Relaxed structures: Si0.78125Ge0.21875/Si0.1875Ge0.8125 on Si0.78125Ge0.21875(001)

Each layer is strained to the substrate's lattice, and an alloy is one quasirandom cell.

Bulk Si0.1875Ge0.8125, strained in its (001) plane (26 Ge and 6 Si atoms), relaxed in r2SCAN+rVV10:
32
Lattice="7.7499 0 0 0 7.7499 0 0 0 11.3927" pbc="T T T"
Ge 0 3.875 0.721
Ge 3.875 3.874 0.723
Ge 3.906 7.749 0.743
Ge 7.719 7.749 0.74
Ge 1.933 0.026 2.165
Ge 1.932 3.848 2.164
Ge 5.817 3.901 2.164
Si 5.818 7.725 2.164
Si 1.927 1.942 3.579
Ge 5.821 1.912 3.551
Ge 1.928 5.808 3.579
Si 5.823 5.837 3.552
Ge 0.017 1.939 5.008
Ge 3.856 1.939 4.96
Ge 3.909 5.812 4.96
Ge 7.715 5.813 5.008
Ge 3.875 0.001 6.395
Si 7.748 0.001 6.395
Ge 3.906 3.875 6.412
Si 7.722 3.875 6.412
Ge 5.839 0.005 7.804
Ge 1.912 3.879 7.805
Si 5.838 3.871 7.806
Ge 1.91 7.746 7.803
Ge 5.82 1.964 9.222
Ge 5.82 5.787 9.222
Ge 1.931 1.933 9.251
Ge 1.931 5.817 9.251
Ge 3.888 1.935 10.676
Ge 7.738 1.935 10.686
Ge 3.879 5.814 10.676
Ge 7.746 5.813 10.685

A superlattice of the two layers (48 Ge and 48 Si atoms), relaxed in r2SCAN:
96
Lattice="7.7499 0 0 0 7.7499 0 0 0 33.4962" pbc="T T T"
Si 3.882 0.004 0.711
Si 7.743 0.004 0.705
Ge 3.886 3.873 0.711
Si 7.739 3.872 0.708
Si 1.934 0.017 2.027
Si 5.817 0.005 2.062
Si 1.913 3.858 2.058
Si 5.837 3.871 2.094
Si 1.931 1.925 3.403
Si 5.82 1.929 3.427
Ge 1.93 5.825 3.422
Si 5.821 5.821 3.428
Si 0.007 1.931 4.775
Si 3.87 1.91 4.75
Si 3.896 5.841 4.786
Si 7.73 5.82 4.806
Si 3.877 0.013 6.15
Si 7.748 0.007 6.144
Si 0.022 3.869 6.124
Ge 3.852 3.864 6.13
Si 1.929 0.02 7.493
Si 5.821 0.026 7.498
Si 1.909 3.855 7.518
Ge 5.843 3.851 7.525
Si 1.904 1.929 8.868
Si 5.845 1.905 8.892
Ge 1.929 5.82 8.892
Ge 5.82 5.848 8.918
Ge 3.873 1.906 10.234
Si 0.001 1.927 10.266
Si 0.006 5.82 10.315
Si 3.868 5.839 10.287
Si 0.002 0.01 11.645
Si 7.748 3.863 11.636
Ge 3.876 3.887 11.655
Si 3.872 7.737 11.658
Si 1.933 0.026 12.991
Si 1.91 3.846 13.012
Si 5.84 3.873 13.023
Si 5.816 7.749 13.001
Si 1.935 1.927 14.379
Si 5.814 1.931 14.359
Ge 1.93 5.819 14.368
Si 5.82 5.816 14.367
Si 3.885 1.93 15.71
Si 7.739 1.925 15.712
Si 3.898 5.817 15.728
Si 7.727 5.822 15.737
Ge 3.904 0.002 17.13
Ge 7.72 0.004 17.129
Ge 3.879 3.871 17.102
Ge 7.745 3.869 17.093
Ge 1.931 3.847 18.545
Ge 1.933 0.027 18.559
Ge 5.817 3.896 18.551
Si 5.817 7.731 18.556
Ge 5.821 1.912 19.947
Si 5.823 5.836 19.939
Si 1.926 1.944 19.97
Ge 1.927 5.806 19.969
Ge 0.018 1.939 21.405
Ge 3.854 1.941 21.355
Ge 3.911 5.811 21.353
Ge 7.714 5.812 21.402
Ge 3.875 0 22.791
Si 7.748 0 22.792
Ge 3.907 3.876 22.81
Si 7.721 3.876 22.81
Ge 5.84 0.004 24.203
Ge 1.911 3.879 24.205
Si 5.84 3.871 24.204
Ge 1.909 7.746 24.203
Ge 5.821 1.965 25.624
Ge 5.821 5.785 25.624
Ge 1.93 1.934 25.655
Ge 1.93 5.816 25.654
Ge 3.889 1.937 27.081
Ge 7.737 1.938 27.095
Ge 3.88 5.813 27.08
Ge 7.745 5.811 27.093
Ge 0 3.876 28.533
Ge 3.875 3.875 28.526
Ge 3.907 7.749 28.54
Ge 7.718 7.748 28.542
Ge 1.935 0.027 29.962
Ge 1.938 3.847 29.978
Ge 5.812 3.904 29.975
Si 5.816 7.724 29.967
Si 1.934 1.931 31.387
Ge 5.815 1.908 31.355
Ge 1.934 5.819 31.386
Si 5.817 5.842 31.365
Ge 0.015 1.935 32.803
Ge 3.859 1.909 32.782
Ge 3.908 5.844 32.787
Ge 7.718 5.816 32.81
